Relaxed structures: Pm-3m LaCd(100) on F-43m ScPdSb(100)

5 cells of LaCd(100) on 4 of ScPdSb(100), with [02-1] along [01-1]; the film is strained by +2.5% and +2.5% in the plane and −4.8% along its normal. The learned potential PET-MAD placed the film on the substrate, for up to three pairs of terminations. DFT then relaxed up to 6 Å on each side of the interface, with the rest of the substrate held and the rest of the film rigid, and the same atoms of each slab alone.

The interface (15 Cd, 15 La, 28 Pd, 28 Sb and 28 Sc atoms), relaxed in r2SCAN+rVV10:
114
Lattice="0 8.949 0 -8.949 0 0 0 0 46.08" pbc="T T F"
Pd -2.234 4.467 6.92
Pd -6.708 8.941 6.92
Sb -2.237 2.095 8.035
Sb -6.71 2.369 8.031
Sb -6.711 6.57 8.035
Sb -2.235 6.844 8.031
Sc -4.403 0 8.191
Sc -0.071 0.001 8.189
Sc -8.877 4.475 8.191
Sc -4.545 4.475 8.189
Pd -8.948 2.236 9.718
Pd -4.475 2.236 9.719
Pd -4.473 6.71 9.718
Pd 0 6.711 9.719
Sc -6.711 2.242 11.255
Sc -2.236 2.235 11.254
Sb -4.474 4.473 11.285
Sb -0.002 4.473 11.286
Sc -6.711 6.709 11.254
Sc -2.237 6.716 11.255
Sb -8.948 8.948 11.285
Sb -4.476 8.948 11.286
Pd -6.712 0 12.841
Pd -2.237 0 12.841
Pd -6.712 4.475 12.841
Pd -2.237 4.475 12.841
Sc -4.475 0 14.423
Sc 0 0 14.423
Sb -6.712 2.237 14.423
Sb -2.237 2.237 14.423
Sc -4.475 4.475 14.423
Sc 0 4.475 14.423
Sb -6.712 6.712 14.423
Sb -2.237 6.712 14.423
Pd -4.475 2.237 16.005
Pd 0 2.237 16.005
Pd -4.475 6.712 16.005
Pd 0 6.712 16.005
Sb -4.475 0 17.587
Sb 0 0 17.587
Sc -6.712 2.237 17.587
Sc -2.237 2.237 17.587
Sb -4.475 4.475 17.587
Sb 0 4.475 17.587
Sc -6.712 6.712 17.587
Sc -2.237 6.712 17.587
Pd -6.712 0 19.169
Pd -2.237 0 19.169
Pd -6.712 4.475 19.169
Pd -2.237 4.475 19.169
Sc -4.475 0 20.751
Sc 0 0 20.751
Sb -6.712 2.237 20.751
Sb -2.237 2.237 20.751
Sc -4.475 4.475 20.751
Sc 0 4.475 20.751
Sb -6.712 6.712 20.751
Sb -2.237 6.712 20.751
Pd -4.475 2.237 22.333
Pd 0 2.237 22.333
Pd -4.475 6.712 22.333
Pd 0 6.712 22.333
Sb -8.931 0.008 23.871
Sb -4.503 0.006 23.866
Sc -2.235 2.248 23.899
Sb -8.912 4.469 23.917
Sb -4.499 4.471 23.917
Sc -2.236 6.706 23.886
Sc -6.712 2.257 23.955
Sc -6.715 6.705 23.959
Pd -2.249 0.024 25.357
Pd -2.229 4.462 25.409
Pd -6.714 0.046 25.469
Pd -6.694 4.442 25.579
Sc -4.441 8.945 26.94
Sc -0.08 0.024 26.982
Sb -2.225 6.735 26.995
Sb -2.236 2.249 27.144
Sc -4.378 4.486 27.06
Sc -0.052 4.565 27.075
Sb -6.805 6.753 27.122
Sb -6.702 2.204 27.392
Pd -4.526 6.949 28.709
Pd -1.882 8.8 28.986
La -4.199 1.609 29.849
La -0.224 2.362 29.892
La -6.351 4.662 29.852
La -7.396 8.167 30.043
La -2.047 5.979 30.107
Cd -4.63 7.378 31.554
Cd -1.502 8.909 31.775
Cd -6.604 1.909 32.055
Cd -3.01 3.54 32.129
Cd -8.488 5.37 32.153
La -5.675 4.616 33.733
La -7.538 8.098 33.686
La -3.991 0.841 33.819
La -0.402 2.657 33.792
La -2.212 6.365 33.86
Cd -1.278 0.037 35.685
Cd -6.647 1.827 35.685
Cd -3.067 3.617 35.685
Cd -8.437 5.407 35.685
Cd -4.857 7.196 35.685
La -3.966 0.92 37.573
La -0.386 2.71 37.573
La -5.755 4.5 37.573
La -2.176 6.29 37.573
La -7.545 8.079 37.573
Cd -1.279 0.026 39.296
Cd -6.648 1.815 39.296
Cd -3.069 3.605 39.296
Cd -8.438 5.395 39.296
Cd -4.858 7.185 39.296

The strained slab of Pm-3m LaCd(100) alone (15 Cd and 15 La atoms), relaxed in r2SCAN+rVV10:
30
Lattice="0 8.949 0 -8.949 0 0 0 0 22.4" pbc="T T F"
La -3.987 0.984 6.679
La -0.41 2.775 6.68
La -5.777 4.564 6.674
La -2.196 6.355 6.679
La -7.567 8.147 6.677
Cd -1.301 0.089 8.338
Cd -6.67 1.883 8.336
Cd -3.095 3.671 8.338
Cd -8.457 5.46 8.335
Cd -4.882 7.246 8.335
La -3.985 0.983 10.186
La -0.406 2.775 10.186
La -5.775 4.564 10.189
La -2.194 6.354 10.186
La -7.564 8.145 10.186
Cd -1.302 0.093 12.082
Cd -6.672 1.882 12.082
Cd -3.092 3.672 12.082
Cd -8.462 5.462 12.082
Cd -4.882 7.252 12.082
La -3.99 0.976 13.97
La -0.411 2.765 13.97
La -5.78 4.555 13.97
La -2.201 6.345 13.97
La -7.57 8.135 13.97
Cd -1.303 0.081 15.693
Cd -6.673 1.871 15.693
Cd -3.093 3.661 15.693
Cd -8.463 5.45 15.693
Cd -4.883 7.24 15.693

The interface (15 Cd, 15 La, 28 Pd, 28 Sb and 28 Sc atoms), relaxed in r2SCAN+rVV10:
114
Lattice="0 8.949 0 -8.949 0 0 0 0 44.8" pbc="T T F"
Pd -2.234 4.467 6.563
Pd -6.708 8.941 6.563
Sb -2.237 2.095 7.678
Sb -6.71 2.369 7.674
Sb -6.711 6.57 7.678
Sb -2.235 6.844 7.674
Sc -4.403 0 7.834
Sc -0.071 0.001 7.832
Sc -8.877 4.475 7.834
Sc -4.545 4.475 7.832
Pd -8.948 2.236 9.361
Pd -4.475 2.236 9.361
Pd -4.473 6.71 9.361
Pd 0 6.711 9.361
Sc -6.711 2.242 10.898
Sc -2.236 2.235 10.897
Sb -4.474 4.473 10.928
Sb -0.002 4.473 10.929
Sc -6.711 6.709 10.897
Sc -2.237 6.716 10.898
Sb -8.948 8.948 10.928
Sb -4.476 8.948 10.929
Pd -6.712 0 12.484
Pd -2.237 0 12.484
Pd -6.712 4.475 12.484
Pd -2.237 4.475 12.484
Sc -4.475 0 14.066
Sc 0 0 14.066
Sb -6.712 2.237 14.066
Sb -2.237 2.237 14.066
Sc -4.475 4.475 14.066
Sc 0 4.475 14.066
Sb -6.712 6.712 14.066
Sb -2.237 6.712 14.066
Pd -4.475 2.237 15.648
Pd 0 2.237 15.648
Pd -4.475 6.712 15.648
Pd 0 6.712 15.648
Sb -4.475 0 17.23
Sb 0 0 17.23
Sc -6.712 2.237 17.23
Sc -2.237 2.237 17.23
Sb -4.475 4.475 17.23
Sb 0 4.475 17.23
Sc -6.712 6.712 17.23
Sc -2.237 6.712 17.23
Pd -6.712 0 18.812
Pd -2.237 0 18.812
Pd -6.712 4.475 18.812
Pd -2.237 4.475 18.812
Sc -4.475 0 20.394
Sc 0 0 20.394
Sb -6.712 2.237 20.394
Sb -2.237 2.237 20.394
Sc -4.475 4.475 20.394
Sc 0 4.475 20.394
Sb -6.712 6.712 20.394
Sb -2.237 6.712 20.394
Pd -4.475 2.237 21.976
Pd 0 2.237 21.976
Pd -4.475 6.712 21.976
Pd 0 6.712 21.976
Sc -6.716 2.233 23.538
Sc -2.237 2.259 23.529
Sb -8.944 8.947 23.542
Sb -4.48 4.48 23.57
Sb -0.009 4.478 23.562
Sc -6.714 6.701 23.562
Sc -2.239 6.716 23.555
Sb -4.478 8.945 23.55
Pd -6.728 4.477 25.122
Pd -2.243 4.53 25.135
Pd -6.718 8.915 25.109
Pd -2.226 8.944 25.081
Sb -2.271 2.26 26.615
Sc -4.435 0.124 26.71
Sc -0.021 0.051 26.688
Sb -6.689 2.205 26.668
Sc -8.941 4.434 26.744
Sc -4.52 4.408 26.776
Sb -6.736 6.706 26.763
Sb -2.242 6.75 26.768
Pd -0.037 2.235 28.291
Pd -4.501 6.822 28.254
Cd -0.011 6.765 28.724
Cd -2.54 1.818 29.435
Cd -6.598 3.104 29.43
Cd -5.208 0.244 29.603
Cd -3.755 4.557 29.66
La -6.431 6.217 30.538
La -2.527 7.593 30.458
La -8.243 0.578 30.892
La -0.742 4.175 30.937
La -4.569 2.43 31.748
Cd -3.644 5.372 32.768
Cd -5.317 8.421 32.801
Cd -1.735 1.382 32.943
Cd -7.331 3.391 33.008
Cd -0.067 6.887 32.952
La -8.098 0.617 34.799
La -4.518 2.407 34.799
La -0.939 4.197 34.799
La -6.308 5.986 34.799
La -2.729 7.776 34.799
Cd -1.831 1.508 36.713
Cd -7.201 3.297 36.713
Cd -3.621 5.087 36.713
Cd -0.042 6.877 36.713
Cd -5.411 8.667 36.713
La -8.095 0.609 38.362
La -4.515 2.399 38.362
La -0.935 4.189 38.362
La -6.305 5.978 38.362
La -2.725 7.768 38.362

The strained slab of Pm-3m LaCd(100) alone (15 Cd and 15 La atoms), relaxed in r2SCAN+rVV10:
30
Lattice="0 8.949 0 -8.949 0 0 0 0 22.4" pbc="T T F"
Cd -1.863 1.523 6.54
Cd -7.241 3.318 6.542
Cd -3.646 5.101 6.546
Cd -0.074 6.87 6.545
Cd -5.434 8.668 6.539
La -8.125 0.62 8.331
La -4.551 2.412 8.333
La -0.97 4.197 8.343
La -6.335 5.993 8.339
La -2.754 7.786 8.338
Cd -1.863 1.516 10.285
Cd -7.231 3.305 10.284
Cd -3.653 5.097 10.285
Cd -0.073 6.888 10.285
Cd -5.443 8.678 10.284
La -8.128 0.624 12.143
La -4.548 2.413 12.143
La -0.969 4.203 12.143
La -6.338 5.993 12.143
La -2.759 7.783 12.143
Cd -1.861 1.514 14.058
Cd -7.231 3.304 14.058
Cd -3.651 5.094 14.058
Cd -0.071 6.883 14.058
Cd -5.441 8.673 14.058
La -8.125 0.616 15.706
La -4.545 2.405 15.706
La -0.965 4.195 15.706
La -6.335 5.985 15.706
La -2.755 7.775 15.706
